Relaxed point defects in Ga2SiSe (I-42d)

Each is one defect in a periodic cell, named by the atoms that it adds and removes. Nearby atoms may have rearranged, and its site needn't be the most stable one. Unless it was free, the lattice is the bulk crystal's, which may come from another functional.

Ni in place of one Ga atom (Ga23NiSe12Si12, charge -1), loosely relaxed in r2SCAN:
48
Lattice="2.8395 -8.5186 -5.7403 2.8395 8.5186 -5.7403 8.5186 -2.8395 5.7403" pbc="T T T"
Si 5.69 2.465 -8.887
Si 5.666 -2.797 -8.625
Se 8.482 0.014 -8.627
Ga 4.292 -4.116 -7.175
Ga 7.109 -1.548 -7.191
Ga 4.255 1.551 -7.216
Si 2.863 2.863 -5.768
Se 5.657 -5.704 -5.745
Si 8.505 -2.836 -5.75
Se 5.648 -0.018 -5.712
Se 11.291 0.002 -5.739
Si 2.852 -8.183 -5.462
Ga 7.251 -4.305 -4.358
Ni 4.393 -7.111 -4.323
Ga 12.928 -4.152 -4.282
Ga 4.068 -1.449 -4.273
Ga 9.739 -1.417 -4.292
Ga 7.235 1.42 -4.317
Ga 4.1 4.32 -4.338
Si 8.495 -5.706 -2.876
Se 5.666 -2.889 -2.901
Si 8.498 0.019 -2.855
Se 5.68 2.886 -2.902
Se 11.265 -2.858 -2.827
Si 2.844 0.032 -2.843
Ga 4.234 -4.619 -1.619
Ga 7.063 -6.999 -1.468
Ga 9.937 -10.086 -1.384
Ga 9.895 -4.454 -1.41
Ga 7.071 -1.286 -1.435
Ga 4.275 1.333 -1.442
Ga 9.95 1.307 -1.445
Ga 7.103 4.426 -1.434
Ga 1.417 -1.072 -1.254
Se 2.84 -2.852 -0.054
Si 5.677 -5.7 -0.032
Si 11.352 -5.713 0.006
Se 8.508 -2.84 0.009
Si 5.673 0.016 -0.013
Se 8.537 2.874 0.007
Ga 10.118 -7.201 1.423
Ga 6.933 -4.269 1.434
Ga 4.404 -1.402 1.447
Ga 10.116 -1.402 1.425
Ga 6.963 1.419 1.438
Se 8.557 -5.625 2.934
Si 5.701 -2.831 2.881
Se 8.527 0.005 2.859

Ni in place of one Ga atom (Ga23NiSe12Si12, charge +1), loosely relaxed in r2SCAN:
48
Lattice="2.8395 -8.5186 -5.7403 2.8395 8.5186 -5.7403 8.5186 -2.8395 5.7403" pbc="T T T"
Si 5.725 2.532 -8.819
Si 5.683 -2.849 -8.627
Se 8.392 -0.048 -8.615
Ga 4.207 -4.078 -7.232
Ga 4.286 1.486 -7.204
Ga 7.063 -1.631 -7.13
Se 5.538 -5.677 -5.782
Si 2.895 2.849 -5.785
Si 8.487 -2.896 -5.708
Se 5.653 -0.043 -5.704
Se 11.281 -0.034 -5.707
Si 8.507 2.819 -5.736
Si 2.913 -8.234 -5.497
Ni 4.438 -7.094 -4.294
Ga 7.142 -4.313 -4.309
Ga 4.044 -1.441 -4.295
Ga 7.23 1.398 -4.303
Ga 4.134 4.275 -4.331
Ga 12.97 -4.176 -4.248
Ga 9.736 -1.475 -4.246
Si 8.455 -5.708 -2.885
Se 5.622 -2.856 -2.89
Si 2.823 0.044 -2.873
Se 5.699 2.876 -2.888
Se 11.294 -2.891 -2.828
Si 8.506 0.008 -2.847
Si 8.549 5.702 -2.804
Ga 4.26 -4.54 -1.559
Ga 7.051 -7.007 -1.452
Ga 4.239 1.331 -1.47
Ga 9.975 -10.005 -1.391
Ga 9.829 -4.436 -1.403
Ga 7.049 -1.25 -1.433
Ga 9.971 1.288 -1.448
Ga 7.107 4.412 -1.406
Ga 1.451 -1.14 -1.321
Si 11.315 -5.683 -0.019
Se 2.858 -2.857 -0.033
Se 8.47 -2.809 0.01
Si 5.649 0.06 -0.014
Se 8.588 2.891 0.007
Ga 10.121 -7.172 1.396
Ga 6.939 -4.257 1.438
Ga 4.414 -1.387 1.428
Ga 10.094 -1.393 1.395
Ga 6.956 1.476 1.4
Se 8.493 0.032 2.826
Se 8.57 -5.636 2.93

Ni in place of one Ga atom (Ga23NiSe12Si12, charge -3), loosely relaxed in r2SCAN:
48
Lattice="2.8395 -8.5186 -5.7403 2.8395 8.5186 -5.7403 8.5186 -2.8395 5.7403" pbc="T T T"
Si 5.679 -2.804 -8.624
Ga 4.32 1.655 -7.251
Ga 4.307 -4.11 -7.161
Ga 7.159 -1.541 -7.228
Si 8.542 -2.829 -5.765
Si 2.873 2.86 -5.764
Se 5.653 -5.698 -5.712
Si 2.833 -2.873 -5.729
Se 5.672 -0.015 -5.733
Si 2.996 -8.217 -5.495
Ga 7.254 -4.291 -4.382
Ga 13.015 -4.151 -4.355
Ni 4.408 -7.081 -4.306
Ga 4.089 -1.435 -4.279
Ga 9.804 -1.423 -4.317
Ga 7.26 1.409 -4.33
Ga 4.126 4.32 -4.328
Si 2.977 -5.953 -3.124
Se 5.657 -8.497 -2.941
Si 8.491 -5.706 -2.888
Se 5.662 -2.901 -2.897
Se 11.325 -2.851 -2.852
Si 8.503 -0.026 -2.874
Se 5.687 2.848 -2.897
Se 11.338 2.791 -2.905
Si 2.814 -0.014 -2.824
Ga 7.052 -7.034 -1.488
Ga 4.113 -4.561 -1.529
Ga 7.05 -1.297 -1.455
Ga 9.933 1.26 -1.453
Ga 7.121 4.406 -1.453
Ga 10.015 -10.212 -1.367
Ga 9.923 -4.452 -1.439
Ga 4.202 1.307 -1.386
Ga 1.304 -1.143 -1.294
Si 5.657 -5.708 -0.074
Se 8.522 -8.553 -0.03
Se 8.51 -2.851 -0.001
Se 2.841 -2.781 0.017
Si 5.654 -0.014 0.005
Se 8.532 2.844 -0.004
Ga 6.925 -4.335 1.407
Ga 10.139 -1.409 1.435
Ga 6.962 1.403 1.425
Ga 10.127 -7.204 1.474
Ga 4.414 -1.423 1.513
Si 5.741 -2.876 2.872
Se 8.536 -0.007 2.855

Ni in place of one Ga atom (Ga23NiSe12Si12, charge -2, atomic moments summing to 0.7 μB), loosely relaxed in r2SCAN:
48
Lattice="2.8395 -8.5186 -5.7403 2.8395 8.5186 -5.7403 8.5186 -2.8395 5.7403" pbc="T T T"
Si 5.671 -2.797 -8.62
Ga 4.294 -4.108 -7.167
Ga 7.127 -1.54 -7.201
Ga 4.295 1.614 -7.234
Si 8.526 -2.824 -5.754
Si 2.87 2.863 -5.766
Se 5.663 -5.683 -5.725
Si 2.833 -2.867 -5.729
Se 5.66 -0.005 -5.721
Se 11.335 -0.009 -5.749
Si 2.924 -8.226 -5.498
Ga 7.259 -4.289 -4.363
Ni 4.401 -7.099 -4.326
Ga 12.966 -4.15 -4.311
Ga 4.082 -1.437 -4.276
Ga 9.779 -1.413 -4.303
Ga 7.248 1.423 -4.319
Ga 4.109 4.325 -4.332
Si 2.932 -5.98 -3.12
Se 5.649 -8.495 -2.9
Si 8.494 -5.706 -2.879
Se 5.669 -2.884 -2.898
Si 8.5 0 -2.866
Se 11.367 2.843 -2.853
Se 5.675 2.868 -2.893
Se 11.298 -2.848 -2.834
Si 2.832 0.008 -2.833
Ga 4.179 -4.571 -1.565
Ga 7.06 -7.012 -1.469
Ga 9.972 -10.149 -1.376
Ga 9.907 -4.451 -1.422
Ga 7.061 -1.285 -1.444
Ga 4.239 1.324 -1.412
Ga 9.939 1.28 -1.446
Ga 7.11 4.42 -1.441
Ga 1.361 -1.115 -1.281
Si 5.672 -5.692 -0.047
Se 2.842 -2.815 -0.015
Se 8.511 -2.838 0.004
Si 5.666 0.009 -0.001
Se 8.537 2.862 0.003
Ga 6.936 -4.294 1.427
Ga 10.132 -1.404 1.431
Ga 6.967 1.416 1.433
Ga 10.131 -7.192 1.461
Ga 4.399 -1.401 1.477
Si 5.711 -2.845 2.871
Se 8.534 -0.001 2.859

Ni in place of one Ga atom (Ga23NiSe12Si12, atomic moments summing to 0.8 μB), loosely relaxed in r2SCAN:
48
Lattice="2.8395 -8.5186 -5.7403 2.8395 8.5186 -5.7403 8.5186 -2.8395 5.7403" pbc="T T T"
Si 5.701 2.51 -8.854
Si 5.673 -2.823 -8.63
Se 8.443 -0.035 -8.615
Ga 4.247 -4.091 -7.209
Ga 7.078 -1.597 -7.155
Ga 4.271 1.513 -7.21
Se 5.624 -5.675 -5.789
Si 8.512 2.82 -5.751
Si 2.88 2.856 -5.782
Si 8.497 -2.864 -5.731
Se 5.651 -0.03 -5.71
Se 11.274 -0.012 -5.734
Si 2.881 -8.219 -5.473
Ni 4.439 -7.087 -4.313
Ga 7.208 -4.3 -4.325
Ga 12.94 -4.166 -4.256
Ga 4.059 -1.447 -4.286
Ga 9.73 -1.437 -4.274
Ga 7.228 1.411 -4.308
Ga 4.114 4.3 -4.338
Si 8.48 -5.712 -2.881
Se 5.651 -2.867 -2.895
Si 2.836 0.036 -2.863
Si 8.501 0.02 -2.851
Se 5.687 2.886 -2.897
Se 11.274 -2.867 -2.831
Ga 4.266 -4.578 -1.594
Ga 7.054 -6.994 -1.46
Ga 4.273 1.324 -1.468
Ga 9.965 -10.039 -1.38
Ga 9.869 -4.443 -1.415
Ga 7.073 -1.271 -1.429
Ga 9.961 1.303 -1.447
Ga 7.105 4.424 -1.424
Ga 1.448 -1.106 -1.281
Si 11.333 -5.697 -0.008
Se 2.851 -2.858 -0.046
Se 8.499 -2.831 0.005
Si 5.671 0.037 -0.016
Se 8.563 2.889 0.004
Ga 10.107 -7.186 1.398
Ga 6.946 -4.262 1.436
Ga 4.42 -1.408 1.429
Ga 10.109 -1.398 1.408
Ga 6.967 1.446 1.42
Se 8.518 0.016 2.842
Se 8.57 -5.633 2.93
Si 5.718 -2.824 2.909

One interstitial H atom (Ga24HSe12Si12, charge +1), loosely relaxed in r2SCAN:
49
Lattice="2.8395 -8.5186 -5.7403 2.8395 8.5186 -5.7403 8.5186 -2.8395 5.7403" pbc="T T T"
Si 5.684 -2.903 -8.631
Se 8.509 -0.002 -8.612
Si 5.666 2.828 -8.609
Ga 4.254 -4.12 -7.16
Ga 7.081 -1.582 -7.244
Ga 4.271 1.527 -7.183
H 8.916 -4.019 -6.294
Se 5.691 -0.046 -5.768
Si 2.85 2.79 -5.757
Se 5.686 -5.671 -5.729
Si 2.839 -2.845 -5.736
Se 11.366 -0.011 -5.733
Si 8.525 2.829 -5.735
Se 5.667 5.665 -5.739
Si 8.389 -2.744 -5.612
Ga 7.284 1.34 -4.355
Ga 4.108 -7.089 -4.303
Ga 12.972 -4.284 -4.317
Ga 9.897 -1.463 -4.277
Ga 4.09 -1.41 -4.311
Ga 4.113 4.228 -4.343
Ga 7.142 -4.233 -4.193
Si 8.508 -5.668 -2.866
Se 11.386 -2.9 -2.877
Si 8.537 -0.065 -2.892
Si 2.83 0.004 -2.872
Se 5.676 2.745 -2.929
Se 11.351 2.836 -2.869
Se 5.607 -2.827 -2.811
Ga 7.332 4.12 -1.671
Ga 9.976 1.212 -1.473
Ga 9.956 -10.08 -1.408
Ga 7.103 -6.954 -1.428
Ga 4.231 -4.445 -1.408
Ga 9.928 -4.427 -1.416
Ga 1.422 -1.278 -1.439
Ga 7.106 -1.29 -1.425
Ga 4.243 1.241 -1.41
Se 8.514 -2.849 0.012
Si 0.019 -0.002 -0.003
Si 5.681 -0.02 -0.002
Se 8.553 2.765 0.005
Ga 10.087 -7.097 1.445
Ga 6.951 -4.263 1.436
Ga 4.36 -1.416 1.415
Ga 10.073 -1.42 1.443
Ga 6.907 1.402 1.451
Si 5.696 -2.779 2.849
Se 8.503 0.002 2.871

One interstitial H atom (Ga24HSe12Si12, charge -1), loosely relaxed in r2SCAN:
49
Lattice="2.8395 -8.5186 -5.7403 2.8395 8.5186 -5.7403 8.5186 -2.8395 5.7403" pbc="T T T"
Si 5.68 -2.847 -8.624
Ga 4.259 -4.112 -7.175
Ga 7.097 -1.572 -7.188
Ga 4.274 1.566 -7.193
Si 8.504 -2.87 -5.77
Se 5.665 -0.011 -5.764
Se 5.674 -5.677 -5.747
Si 2.849 -2.836 -5.747
Si 2.889 2.795 -5.71
Se 5.686 5.66 -5.747
Ga 9.787 -1.433 -4.373
Ga 7.23 1.43 -4.375
Ga 4.089 -7.1 -4.334
Ga 12.926 -4.256 -4.313
Ga 7.209 -4.227 -4.272
Ga 4.126 -1.467 -4.27
Ga 4.126 4.258 -4.312
Si 8.513 0.003 -3.005
Se 5.669 -8.52 -2.883
Si 2.832 -5.679 -2.899
Se 5.687 -2.827 -2.87
Se 11.347 -2.827 -2.893
Se 5.677 2.814 -2.881
Se 11.347 2.823 -2.867
Si 8.497 -5.625 -2.827
Si 2.87 -0.038 -2.837
Ga 9.943 -10.092 -1.451
Ga 4.292 -4.398 -1.513
Ga 1.404 -1.311 -1.467
Ga 7.095 4.396 -1.454
Ga 7.093 -6.945 -1.426
Ga 9.946 -4.394 -1.413
Ga 4.256 1.259 -1.416
Ga 9.697 1.017 -1.218
Ga 7.431 -0.946 -1.129
H 8.556 -0.007 -0.215
Se 8.527 -8.523 -0.018
Si 5.673 -5.651 -0.028
Se 8.462 2.86 0.041
Se 8.582 -2.869 0.069
Si 5.651 0.053 0.062
Ga 4.408 -1.441 1.426
Ga 10.072 -7.055 1.452
Ga 6.986 -4.295 1.451
Ga 10.147 -1.454 1.478
Ga 6.905 1.462 1.503
Si 5.689 -2.859 2.856
Se 8.531 -0.003 2.873
Si 8.522 -2.857 5.713

One interstitial Na atom (Ga24NaSe12Si12, charge +1), relaxed in r2SCAN:
49
Lattice="2.8395 -8.5186 -5.7403 2.8395 8.5186 -5.7403 8.5186 -2.8395 5.7403" pbc="T T T"
Si 5.677 0.002 -11.47
Si 5.685 -2.84 -8.614
Se 8.511 0 -8.601
Si 5.674 2.826 -8.622
Ga 4.279 -4.1 -7.172
Ga 7.105 -1.582 -7.179
Ga 4.281 1.53 -7.191
Si 2.908 2.847 -5.759
Se 5.678 -5.683 -5.741
Si 8.528 -2.842 -5.75
Se 5.69 -0.013 -5.741
Se 11.354 -0.006 -5.742
Si 8.506 2.839 -5.725
Se 5.686 5.67 -5.728
Ga 4.118 -7.106 -4.3
Ga 7.244 -4.259 -4.336
Ga 12.927 -4.263 -4.298
Ga 4.111 -1.419 -4.34
Ga 9.793 -1.431 -4.311
Ga 7.23 1.43 -4.294
Ga 4.13 4.272 -4.291
Se 5.624 -2.888 -2.918
Se 11.349 -2.85 -2.87
Si 8.521 -0.001 -2.89
Se 5.681 2.848 -2.854
Si 8.436 -5.621 -2.8
Si 2.924 -0.063 -2.797
Ga 6.958 -1.338 -1.577
Ga 10.094 1.332 -1.585
Ga 9.941 -10.096 -1.426
Ga 7.063 -6.975 -1.401
Ga 4.226 -4.443 -1.414
Ga 9.942 -4.397 -1.428
Ga 1.433 -1.27 -1.386
Ga 4.279 1.317 -1.417
Ga 7.116 4.412 -1.43
Si 11.364 -5.676 -0.022
Se 8.524 -2.846 0.002
Si 5.645 -0.008 0.002
Se 8.524 2.849 0.002
Na 8.532 -0.001 0.092
Ga 10.113 -7.118 1.4
Ga 6.934 -4.233 1.414
Ga 10.259 -1.48 1.523
Ga 4.39 -1.423 1.461
Ga 6.801 1.492 1.52
Se 8.571 -5.635 2.813
Si 5.685 -2.834 2.873
Se 8.53 0.001 2.92

One interstitial O atom (Ga24OSe12Si12, charge -2), loosely relaxed in r2SCAN:
49
Lattice="2.8395 -8.5186 -5.7403 2.8395 8.5186 -5.7403 8.5186 -2.8395 5.7403" pbc="T T T"
Si 5.701 -2.841 -8.582
Se 8.491 -0.008 -8.592
Si 5.623 2.866 -8.591
Ga 4.28 -4.109 -7.185
Ga 4.228 1.486 -7.188
Ga 7.087 -1.585 -7.115
Si 2.861 -2.85 -5.765
Se 11.329 -0.018 -5.763
Si 2.858 -8.372 -5.746
Se 5.693 -5.664 -5.71
Si 8.539 -2.808 -5.692
Se 5.687 -0.021 -5.697
Si 8.43 2.806 -5.741
Ga 13.172 -4.513 -4.635
Ga 3.846 4.472 -4.635
Ga 4.105 -7.03 -4.267
Ga 7.267 -4.246 -4.275
Ga 4.075 -1.431 -4.265
Ga 9.765 -1.393 -4.189
Ga 7.227 1.438 -4.179
Se 11.332 -2.854 -2.877
Si 8.491 -5.685 -2.809
Se 5.704 -2.821 -2.844
Se 5.619 2.797 -2.808
Si 8.517 5.606 -2.821
Si 2.745 -0.181 -2.718
Si 8.62 0.128 -2.749
Ga 9.922 -10.079 -1.446
Ga 7.053 -6.955 -1.391
Ga 4.243 -4.406 -1.447
Ga 9.966 -4.384 -1.446
Ga 7.157 -1.196 -1.392
Ga 4.236 1.199 -1.422
Ga 7.026 4.347 -1.411
Ga 1.204 -1.505 -1.283
Ga 10.143 1.429 -1.256
O 11.339 2.804 -0.255
Se 8.498 -2.858 0.009
Si 11.334 -0.213 0.04
Se 2.971 -2.867 0.054
Si 5.659 -0.024 0.053
Se 8.374 2.825 0.06
Ga 10.083 -7.117 1.352
Ga 6.885 -4.267 1.36
Ga 10.097 -1.565 1.537
Ga 4.443 -1.461 1.505
Ga 6.888 1.423 1.477
Se 8.494 -5.691 2.603
Se 8.505 0.002 2.862

One interstitial O atom (Ga24OSe12Si12), loosely relaxed in r2SCAN:
49
Lattice="2.8395 -8.5186 -5.7403 2.8395 8.5186 -5.7403 8.5186 -2.8395 5.7403" pbc="T T T"
Si 5.731 -2.874 -8.591
Se 8.48 0.04 -8.605
Si 5.63 2.866 -8.611
Ga 4.271 -4.084 -7.152
Ga 7.078 -1.534 -7.151
Ga 4.256 1.558 -7.156
Se 5.683 -5.657 -5.719
Si 2.842 -2.813 -5.734
Si 8.488 -2.769 -5.704
Si 14.189 -2.83 -5.737
Se 5.662 0.017 -5.724
Se 5.658 5.638 -5.684
Si 3.013 2.745 -5.514
Ga 4.071 -7.064 -4.303
Ga 12.987 -4.309 -4.31
Ga 7.254 -4.238 -4.287
Ga 4.106 -1.419 -4.271
Ga 9.851 -1.418 -4.286
Ga 7.27 1.398 -4.328
Ga 4.281 4.131 -4.085
Si 8.516 -5.668 -2.855
Se 11.396 -2.86 -2.877
Si 8.521 -0.026 -2.887
Se 5.677 -2.824 -2.845
Si 2.846 -0.042 -2.802
Se 5.81 2.782 -2.711
Ga 9.678 1.635 -1.679
Ga 9.946 -10.078 -1.448
Ga 7.082 -6.928 -1.43
Ga 4.221 -4.4 -1.435
Ga 9.946 -4.395 -1.436
Ga 1.411 -1.3 -1.38
Ga 7.089 -1.238 -1.408
Ga 4.248 1.261 -1.377
Ga 7.08 4.509 -1.377
O 10.917 1.301 -0.386
Se 8.512 -8.505 -0.01
Si 5.653 -5.659 -0.015
Se 8.519 -2.802 -0.015
Si 5.663 -0.005 0.039
Se 8.42 2.965 0.039
Ga 10.064 -7.074 1.414
Ga 6.901 -4.169 1.365
Ga 10.086 -1.463 1.518
Ga 4.364 -1.412 1.458
Ga 6.933 1.427 1.456
Se 8.491 -5.539 2.738
Si 5.656 -2.806 2.875
Se 8.523 0.02 2.884

One interstitial O atom (Ga24OSe12Si12, charge -1, atomic moments summing to 0.6 μB), loosely relaxed in r2SCAN:
49
Lattice="2.8395 -8.5186 -5.7403 2.8395 8.5186 -5.7403 8.5186 -2.8395 5.7403" pbc="T T T"
Si 5.472 -3.168 -8.904
Se 8.493 -0.034 -8.609
Si 5.632 2.849 -8.552
Ga 6.897 -1.738 -7.351
Ga 4.26 -4.133 -7.095
Ga 4.143 1.745 -6.972
Si 8.441 -2.844 -5.832
Si 8.516 2.811 -5.767
Se 5.668 -5.706 -5.68
Si 2.832 -2.833 -5.712
Si 14.164 -2.838 -5.699
Se 5.616 0.01 -5.733
Se 11.342 -0.018 -5.736
Ga 9.74 -1.469 -4.362
Ga 7.261 1.342 -4.355
Ga 7.292 -4.279 -4.325
Ga 4.105 -1.408 -4.283
Ga 4.523 4.287 -4.313
Ga 4.072 -7.121 -4.241
Ga 12.871 -4.202 -4.229
Si 8.55 -5.703 -2.885
Se 5.711 -2.837 -2.902
Si 2.821 -0.006 -2.856
Si 8.526 -0.046 -2.918
Si 8.503 5.667 -2.865
Se 11.322 -2.793 -2.837
Se 5.794 2.744 -2.827
Ga 7.107 -6.97 -1.457
Ga 4.313 -4.405 -1.489
Ga 9.929 1.278 -1.53
Ga 9.925 -10.108 -1.428
Ga 9.953 -4.424 -1.449
Ga 7.106 -1.263 -1.442
Ga 1.397 -1.247 -1.405
Ga 4.243 1.251 -1.414
Ga 7.093 4.401 -1.423
Se 3.013 -2.74 -0.082
Se 8.494 2.907 -0.062
Se 8.498 -2.868 -0.02
Si 5.728 0.039 0.003
Si 11.149 0.337 0.286
Ga 10.083 -7.105 1.44
Ga 6.913 -4.266 1.42
Ga 10.055 -1.473 1.409
Ga 7.031 1.447 1.416
O 10.435 1.407 1.436
Ga 4.481 -1.345 1.469
Se 8.509 -5.653 2.838
Se 8.455 -0.051 2.931

One interstitial Cu atom (CuGa24Se12Si12, charge -1), relaxed in r2SCAN:
49
Lattice="2.8395 -8.5186 -5.7403 2.8395 8.5186 -5.7403 8.5186 -2.8395 5.7403" pbc="T T T"
Si 5.656 -2.88 -8.631
Si 5.671 2.827 -8.619
Ga 4.269 -4.15 -7.153
Ga 7.08 -1.584 -7.18
Ga 4.279 1.548 -7.164
Si 8.496 -2.851 -5.754
Se 5.665 -0.005 -5.751
Se 5.694 -5.692 -5.717
Si 2.847 -2.841 -5.75
Se 11.332 -0.035 -5.719
Si 2.847 8.489 -5.719
Ga 4.108 -7.105 -4.304
Ga 7.29 -4.284 -4.297
Ga 12.928 -4.222 -4.26
Ga 4.122 -1.426 -4.298
Ga 9.742 -1.42 -4.302
Ga 7.238 1.427 -4.301
Ga 4.168 4.293 -4.341
Se 5.674 -8.527 -2.882
Si 8.573 -5.713 -2.88
Se 5.702 -2.856 -2.873
Se 11.332 -2.84 -2.873
Si 2.877 0.009 -2.855
Si 8.492 0.005 -2.873
Se 5.652 2.821 -2.899
Si 8.465 5.675 -2.914
Ga 7.115 -6.968 -1.455
Ga 4.263 -4.413 -1.454
Ga 1.421 -1.257 -1.45
Ga 9.929 1.288 -1.461
Ga 7.019 4.463 -1.505
Ga 9.848 -10.228 -1.354
Ga 9.941 -4.403 -1.426
Ga 7.1 -1.26 -1.414
Ga 4.295 1.282 -1.405
Se 8.49 2.944 -0.1
Si 5.68 -5.697 -0.027
Se 2.89 -2.792 -0.047
Se 8.517 -2.829 0.015
Si 11.367 0.025 -0.029
Si 5.754 0.069 0.021
Ga 10.082 -7.107 1.425
Ga 6.917 -4.25 1.41
Ga 4.448 -1.349 1.409
Ga 10.12 -1.409 1.458
Ga 7.116 1.435 1.468
Cu 9.959 1.362 1.463
Se 8.51 -5.66 2.849
Se 8.463 -0.159 3.001

One interstitial Cu atom (CuGa64Se32Si32, charge +1), relaxed in r2SCAN:
129
Lattice="11.3582 11.3582 0 -11.3582 11.3582 0 0 11.3582 11.4806" pbc="T T T"
Se -2.822 2.828 0.001
Si -5.659 5.677 0
Si 0.009 5.679 0.002
Se -2.823 8.514 0
Se 2.845 8.513 -0.001
Si 0.006 11.357 0.002
Si 5.668 11.369 0.01
Se -8.509 14.187 0
Se 2.842 14.193 0.004
Ga -1.257 4.258 1.434
Ga -4.391 7.097 1.435
Ga 1.273 7.098 1.436
Ga -6.915 9.949 1.44
Ga -1.258 9.936 1.435
Ga 4.4 9.941 1.434
Ga -10.081 12.782 1.437
Ga -4.394 12.781 1.442
Ga 1.271 12.772 1.436
Ga 6.968 12.771 1.433
Ga -6.955 15.614 1.436
Ga -1.244 15.592 1.427
Ga 4.443 15.6 1.424
Ga -4.471 18.455 1.437
Ga 1.409 18.455 1.435
Ga -1.244 21.313 1.434
Cu -1.242 18.447 1.465
Se -2.829 5.672 2.868
Si -5.657 8.52 2.869
Si 0.01 8.52 2.87
Si 5.668 8.534 2.883
Se -2.83 11.356 2.869
Se 2.84 11.358 2.869
Si -11.349 14.198 2.869
Si -5.691 14.188 2.865
Si 0.022 14.201 2.879
Si 5.702 14.188 2.872
Se -8.518 17.03 2.871
Se -2.864 17.013 2.892
Se 2.877 17.01 2.88
Si 0.069 19.868 2.878
Se -2.826 22.695 2.871
Se 2.841 22.705 2.866
Ga -1.408 7.248 4.3
Ga -4.244 9.788 4.305
Ga 1.425 9.787 4.302
Ga -7.097 12.919 4.316
Ga -1.416 12.93 4.301
Ga 4.274 12.926 4.303
Ga -9.932 15.462 4.305
Ga 1.439 15.458 4.315
Ga 7.115 15.465 4.302
Ga -7.107 18.605 4.306
Ga 4.288 18.612 4.309
Ga -4.252 21.141 4.306
Ga 1.455 21.179 4.338
Ga -1.409 24.287 4.299
Ga -4.316 15.416 4.364
Ga -1.38 18.607 4.353
Si -2.828 8.518 5.734
Si 2.844 8.527 5.74
Se -5.669 11.348 5.743
Se 0.014 11.361 5.736
Si -8.515 14.199 5.741
Si 2.861 14.198 5.744
Se -11.345 17.031 5.739
Se 0.019 17.017 5.749
Se 5.7 17.033 5.742
Si -2.832 19.885 5.745
Si 2.846 19.86 5.743
Se -5.66 22.709 5.738
Se 0.008 22.711 5.74
Si -2.83 25.553 5.736
Si -2.825 14.194 5.752
Se -5.685 17.04 5.756
Ga -1.563 9.942 7.159
Ga -4.108 12.775 7.176
Ga 1.585 12.778 7.173
Ga -7.251 15.609 7.183
Ga -1.561 15.609 7.192
Ga 4.126 15.619 7.18
Ga -4.089 18.447 7.178
Ga -9.783 18.461 7.162
Ga 1.579 18.451 7.186
Ga 7.266 18.462 7.173
Ga -7.233 21.293 7.172
Ga -1.557 21.296 7.186
Ga 4.107 21.299 7.171
Ga -4.093 24.135 7.173
Ga 1.588 24.135 7.176
Ga -1.558 26.971 7.165
Se 0.014 8.527 8.6
Si -2.822 11.361 8.601
Se -5.674 14.194 8.609
Se 0.01 14.182 8.614
Si -2.823 17.036 8.617
Si 2.847 17.031 8.612
Si -8.509 17.058 8.606
Se -5.662 19.87 8.605
Se 0.008 19.871 8.61
Se 5.67 19.866 8.597
Si -8.495 22.721 8.604
Si -2.828 22.72 8.612
Si 2.847 22.715 8.612
Se 0.003 25.547 8.61
Se -5.662 25.553 8.612
Si -2.827 28.389 8.607
Ga -1.413 12.62 10.049
Ga -4.242 15.762 10.045
Ga 1.427 15.765 10.049
Ga -7.067 18.298 10.038
Ga -1.406 18.304 10.05
Ga 4.254 18.307 10.043
Ga -4.242 21.447 10.047
Ga 1.427 21.448 10.047
Ga -9.918 21.455 10.033
Ga 7.049 21.495 9.995
Ga -7.083 23.986 10.045
Ga -1.41 23.979 10.049
Ga 4.262 23.99 10.038
Ga -4.251 27.131 10.044
Ga 1.456 27.093 10.012
Ga -1.382 29.664 10.001
Si 5.667 17.025 11.469
Se -8.476 19.888 11.463
Se 8.503 19.882 11.462
Si -11.334 22.715 11.474
Si -5.659 22.727 11.478
Se -2.822 25.562 11.479
Si 0.064 28.407 11.472
